Relaxed crystal structures

AlWO4 (P21/m), relaxed in r2SCAN+U:
{"group": "P2_1/m", "cell": {"a": 5.018, "b": 5.87, "c": 9.565, "beta": 99.5}, "sites": [["W", "4f", 0.747, 0.0236, 0.749], ["Al", "2e", 0.2773, 0.25, 0.9407], ["Al", "2e", 0.2043, 0.75, 0.583], ["O", "4f", 0.0822, 0.0236, 0.8642], ["O", "4f", 0.4104, 0.9821, 0.6403], ["O", "2e", 0.5911, 0.25, 0.875], ["O", "2e", 0.8552, 0.25, 0.6073], ["O", "2e", 0.6596, 0.75, 0.8723], ["O", "2e", 0.8909, 0.75, 0.645]]}

Al2W3O12 (Pbcn), relaxed in r2SCAN+U:
{"group": "Pbcn", "cell": {"a": 12.606, "b": 9.076, "c": 9.16}, "sites": [["Al", "8d", 0.3806, 0.2497, 0.4652], ["W", "4c", 0, 0.4763, 0.25], ["W", "8d", 0.355, 0.3974, 0.1198], ["O", "8d", 0.1393, 0.0906, 0.0926], ["O", "8d", 0.0636, 0.3655, 0.1174], ["O", "8d", 0.2554, 0.3185, 0.0079], ["O", "8d", 0.4035, 0.0905, 0.3341], ["O", "8d", 0.4792, 0.3187, 0.0744], ["O", "8d", 0.3293, 0.3636, 0.3074]]}

Al2WO6 (Pbcn), relaxed in r2SCAN+U:
{"group": "Pbcn", "cell": {"a": 4.401, "b": 16.155, "c": 4.808}, "sites": [["W", "4c", 0, 0.3838, 0.25], ["Al", "4c", 0, 0.0517, 0.25], ["Al", "4c", 0, 0.7212, 0.25], ["O", "8d", 0.2687, 0.1264, 0.4182], ["O", "8d", 0.2722, 0.4606, 0.4133], ["O", "8d", 0.2708, 0.7937, 0.4228]]}

Al2WO6 (Pbcn), relaxed in r2SCAN+U:
{"group": "Pbcn", "cell": {"a": 13.307, "b": 5.48, "c": 4.802}, "sites": [["W", "4c", 0, 0.1832, 0.25], ["Al", "8d", 0.1854, 0.3478, 0.7481], ["O", "8d", 0.0892, 0.3799, 0.4222], ["O", "8d", 0.4237, 0.3806, 0.4221], ["O", "8d", 0.7575, 0.3852, 0.4163]]}
